Relaxed structures: P41212 MgAs4(100) on F-43m ZnSe(110)

1 cell of MgAs4(100) on 4 of ZnSe(110), with [010] along [001]; the film is strained by +4.5% and +0.8% in the plane and −2.2% along its normal. The learned potential PET-MAD placed the film on the substrate, for up to three pairs of terminations. DFT then relaxed up to 6 Å on each side of the interface, with the rest of the substrate held and the rest of the film rigid, and the same atoms of each slab alone.

The strained slab of P41212 MgAs4(100) alone (72 As and 18 Mg atoms), relaxed in r2SCAN+rVV10:
90
Lattice="0 5.6447 0 -15.9657 0 0 0 0 38.4" pbc="T T F"
As -11.771 4.431 7.06
Mg -9.609 2.888 7.329
As -7.445 4.165 7.777
As -10.477 0.511 8.231
As -13.968 1.578 8.321
As -12.914 3.66 9.055
Mg -6.028 2.519 9.345
As -15.962 1.039 9.419
As -8.855 4.886 9.618
As -3.896 0.786 9.7
As -11.818 1.61 10.005
As -1.125 3.051 10.218
As -7.959 1.259 10.641
As -5.039 4.613 10.875
Mg -13.916 0.052 11.074
As -2.672 1.682 11.601
Mg -9.828 2.938 11.636
As -15.822 4.072 12.038
As -6.611 0.197 12.34
As -11.829 4.581 12.454
As -3.834 3.542 12.706
As -14.562 2.205 12.927
As -7.832 3.919 13.132
As -10.589 0.776 13.507
Mg -1.825 5.123 13.628
Mg -5.837 2.304 14.19
As -13.044 3.594 14.324
As -15.831 1.099 14.697
As -9.081 5.034 14.909
As -3.832 0.626 15.099
As -11.829 1.749 15.37
As -1.094 2.996 15.563
As -7.822 1.279 15.776
As -5.064 4.429 16.142
Mg -13.829 0.082 16.274
Mg -9.819 2.9 16.831
As -2.609 1.607 16.967
As -15.79 4.1 17.333
As -6.571 0.167 17.553
As -11.818 4.575 17.739
As -3.826 3.454 18.009
As -14.562 2.205 18.207
As -7.832 3.919 18.412
As -10.589 0.776 18.786
Mg -1.825 5.123 18.908
Mg -5.837 2.304 19.47
As -13.044 3.594 19.604
As -15.831 1.099 19.977
As -9.081 5.034 20.189
As -3.832 0.626 20.378
As -11.829 1.749 20.649
As -1.094 2.996 20.843
As -7.822 1.279 21.056
As -5.064 4.429 21.422
Mg -13.829 0.082 21.554
Mg -9.819 2.9 22.111
As -2.609 1.607 22.247
As -15.79 4.1 22.613
As -6.571 0.167 22.833
As -11.818 4.575 23.019
As -3.826 3.454 23.288
As -14.562 2.205 23.487
As -7.832 3.919 23.692
As -10.589 0.776 24.066
Mg -1.825 5.123 24.188
Mg -5.837 2.304 24.75
As -13.044 3.594 24.884
As -15.831 1.099 25.257
As -9.081 5.034 25.469
As -3.832 0.626 25.658
As -11.818 1.762 25.91
As -1.122 2.991 26.014
As -7.813 1.26 26.385
As -5.015 4.407 26.727
Mg -13.805 0.125 26.836
Mg -9.843 2.847 27.428
As -2.637 1.707 27.483
As -15.735 4.059 27.682
As -6.499 0.155 28.152
As -11.883 4.488 28.302
As -3.815 3.495 28.631
As -14.824 2.075 28.768
As -7.991 4.076 29.036
Mg -1.688 5.256 28.989
As -10.783 0.76 29.395
As -13.191 3.43 30.074
As -8.798 0.091 30.468
As -0.322 1.285 30.545
Mg -14.04 0.168 30.997
As -11.935 1.756 31.299

The interface (72 As, 18 Mg, 40 Se and 40 Zn atoms), relaxed in r2SCAN+rVV10:
170
Lattice="0 5.6447 0 -15.9657 0 0 0 0 60.48" pbc="T T F"
Se -11.977 4.357 7.778
Se -7.986 4.357 7.778
Se -3.995 4.357 7.778
Se -0.003 4.357 7.778
Zn -13.975 3.236 8.411
Zn -9.983 3.236 8.411
Zn -5.992 3.236 8.411
Zn -2 3.236 8.411
Zn -11.973 5.633 9.847
Zn -7.982 5.633 9.847
Zn -3.991 5.633 9.847
Zn 0.001 5.633 9.847
Se -13.971 1.408 9.948
Se -9.979 1.408 9.948
Se -5.988 1.408 9.948
Se -1.996 1.408 9.948
Zn -13.969 2.833 11.947
Zn -9.977 2.833 11.947
Zn -5.986 2.833 11.947
Zn -1.994 2.833 11.947
Se -11.974 4.252 11.903
Se -7.982 4.252 11.903
Se -3.991 4.252 11.903
Se 0 4.252 11.903
Zn -11.974 0 13.917
Zn -7.983 0 13.917
Zn -3.991 0 13.917
Zn 0 0 13.917
Se -13.97 1.411 13.917
Se -9.979 1.411 13.917
Se -5.987 1.411 13.917
Se -1.996 1.411 13.917
Zn -13.97 2.822 15.912
Zn -9.979 2.822 15.912
Zn -5.987 2.822 15.912
Zn -1.996 2.822 15.912
Se -11.974 4.234 15.912
Se -7.983 4.234 15.912
Se -3.991 4.234 15.912
Se 0 4.234 15.912
Zn -11.974 0 17.908
Zn -7.983 0 17.908
Zn -3.991 0 17.908
Zn 0 0 17.908
Se -13.97 1.411 17.908
Se -9.979 1.411 17.908
Se -5.987 1.411 17.908
Se -1.996 1.411 17.908
Zn -13.97 2.822 19.904
Zn -9.979 2.822 19.904
Zn -5.987 2.822 19.904
Zn -1.996 2.822 19.904
Se -11.974 4.234 19.904
Se -7.983 4.234 19.904
Se -3.991 4.234 19.904
Se 0 4.234 19.904
Zn -11.953 0.002 21.883
Zn -7.999 0.014 21.875
Zn -4.01 0.017 21.884
Se -13.956 1.411 21.906
Se -9.979 1.45 21.939
Se -6.003 1.429 21.911
Se -1.984 1.393 21.851
Zn -15.943 5.633 21.913
Zn -1.991 2.831 23.812
Zn -5.964 2.82 23.94
Se -15.939 4.213 23.926
Se -11.984 4.214 23.882
Se -3.995 4.237 23.859
Se -7.974 4.268 23.893
Zn -13.991 2.754 23.957
Zn -9.962 2.832 24.009
Zn -11.924 0.392 25.416
Zn -7.974 0.465 25.425
Se -1.99 1.265 25.665
Zn -4.2 0.033 25.828
Zn -15.808 0.07 25.849
Se -13.921 1.523 26.045
Se -6.008 1.642 26.044
Se -9.976 1.556 26.092
Mg -2.231 2.871 27.592
As -4.245 4.495 27.98
As -0.046 4.201 28.234
As -2.937 0.649 28.941
As -14.704 2.36 29.286
Mg -5.902 3.577 29.823
As -1.207 5.087 30.177
As -4.05 1.865 30.687
As -8.102 2.388 30.88
As -13.442 3.617 30.968
As -0.009 1.347 31.153
As -11.966 1.952 31.463
As -5.344 0.069 31.56
As -9.245 4.318 31.89
Mg -2.005 2.992 32.092
Mg -14.051 0.22 32.694
As -6.879 1.513 32.818
As -3.985 4.616 33.234
As -10.733 2.978 33.337
As -0.038 4.157 33.569
As -8.055 5.26 33.825
As -2.775 0.906 34.04
As -12.01 4.838 34.245
As -14.768 2.336 34.619
Mg -6.003 3.633 34.741
Mg -10.015 0.808 35.303
As -1.257 5.163 35.436
As -4.043 2.013 35.81
As -13.259 3.723 36.021
As -8.011 2.486 36.211
As -0.042 1.363 36.482
As -5.272 0.115 36.676
As -12 1.833 36.888
As -9.242 4.327 37.255
Mg -2.041 3.03 37.387
Mg -13.997 0.212 37.944
As -6.787 1.505 38.08
As -4.003 4.657 38.446
As -10.749 2.945 38.665
As -0.03 4.181 38.852
As -8.004 5.303 39.121
As -2.775 0.906 39.32
As -12.01 4.838 39.525
As -14.768 2.336 39.899
Mg -6.003 3.633 40.021
Mg -10.015 0.808 40.583
As -1.257 5.163 40.716
As -4.043 2.013 41.09
As -13.259 3.723 41.301
As -8.011 2.486 41.491
As -0.042 1.363 41.762
As -5.272 0.115 41.955
As -12 1.833 42.168
As -9.242 4.327 42.535
Mg -2.041 3.03 42.667
Mg -13.997 0.212 43.224
As -6.787 1.505 43.36
As -4.003 4.657 43.726
As -10.749 2.945 43.945
As -0.03 4.181 44.132
As -8.004 5.303 44.401
As -2.775 0.906 44.6
As -12.01 4.838 44.805
As -14.768 2.336 45.179
Mg -6.003 3.633 45.301
Mg -10.015 0.808 45.863
As -1.257 5.163 45.996
As -4.043 2.013 46.37
As -13.259 3.723 46.581
As -8.011 2.486 46.771
As -0.039 1.344 47.029
As -5.266 0.113 47.258
As -12.033 1.808 47.377
As -9.196 4.389 47.765
Mg -2.006 2.973 47.971
Mg -14.038 0.193 48.518
As -6.783 1.52 48.677
As -10.739 2.989 49.05
As -3.895 4.766 48.986
As 0.001 4.132 49.413
As -8.022 5.328 49.689
As -2.637 0.909 49.751
As -12.025 4.766 50.004
As -14.727 2.289 50.402
Mg -10.216 0.909 50.695
As -1.26 5.204 51.228
As -13.028 3.465 51.812
As -0.001 1.365 52.282
Mg -13.586 0.304 52.636
As -11.538 1.867 52.773

The strained slab of P41212 MgAs4(100) alone (72 As and 18 Mg atoms), relaxed in r2SCAN+rVV10:
90
Lattice="0 5.6447 0 -15.9657 0 0 0 0 38.4" pbc="T T F"
As -4.453 4.706 6.659
Mg -2.416 3.121 6.817
As -0.026 4.174 7.221
As -2.983 0.655 7.67
As -14.788 2.282 8.232
Mg -5.805 3.693 8.719
As -1.295 5.096 9.062
As -3.996 1.916 9.505
As -8.023 2.452 9.755
As -13.477 3.554 9.869
As -0.054 1.296 10.106
As -5.28 0.123 10.433
As -11.954 1.921 10.373
As -9.213 4.335 10.777
Mg -2.005 3.004 10.994
Mg -14.039 0.189 11.582
As -6.828 1.554 11.691
As -3.975 4.633 12.123
As -10.707 2.982 12.22
As -0.021 4.151 12.464
As -8.012 5.295 12.697
As -2.753 0.909 12.931
As -11.988 4.84 13.136
As -14.745 2.338 13.51
Mg -5.981 3.636 13.632
Mg -9.993 0.811 14.194
As -1.235 5.165 14.327
As -4.021 2.016 14.701
As -13.237 3.725 14.912
As -7.988 2.489 15.102
As -0.02 1.365 15.373
As -5.25 0.118 15.566
As -11.978 1.835 15.779
As -9.22 4.33 16.146
Mg -2.019 3.033 16.277
Mg -13.975 0.214 16.835
As -6.765 1.508 16.971
As -3.981 4.66 17.337
As -10.727 2.948 17.556
As -0.008 4.184 17.743
As -7.982 5.305 18.012
As -2.753 0.909 18.211
As -11.988 4.84 18.416
As -14.745 2.338 18.79
Mg -5.981 3.636 18.912
Mg -9.993 0.811 19.474
As -1.235 5.165 19.607
As -4.021 2.016 19.981
As -13.237 3.725 20.192
As -7.988 2.489 20.382
As -0.02 1.365 20.653
As -5.25 0.118 20.846
As -11.978 1.835 21.059
As -9.22 4.33 21.426
Mg -2.019 3.033 21.557
Mg -13.975 0.214 22.115
As -6.765 1.508 22.25
As -3.981 4.66 22.617
As -10.727 2.948 22.836
As -0.008 4.184 23.023
As -7.982 5.305 23.292
As -2.753 0.909 23.491
As -11.988 4.84 23.696
As -14.745 2.338 24.07
Mg -5.981 3.636 24.192
Mg -9.993 0.811 24.754
As -1.235 5.165 24.887
As -4.021 2.016 25.261
As -13.237 3.725 25.472
As -7.988 2.489 25.662
As -0.017 1.347 25.919
As -5.243 0.116 26.149
As -12.011 1.81 26.267
As -9.174 4.391 26.656
Mg -1.984 2.976 26.862
Mg -14.016 0.196 27.408
As -6.761 1.522 27.568
As -10.717 2.992 27.94
As -3.873 4.768 27.877
As -15.943 4.135 28.304
As -2.615 0.912 28.642
As -8 5.331 28.58
As -12.003 4.769 28.894
As -14.705 2.291 29.293
Mg -10.194 0.912 29.585
As -1.237 5.207 30.119
As -13.006 3.467 30.703
As -15.944 1.367 31.173
Mg -13.564 0.306 31.526
As -11.515 1.869 31.664
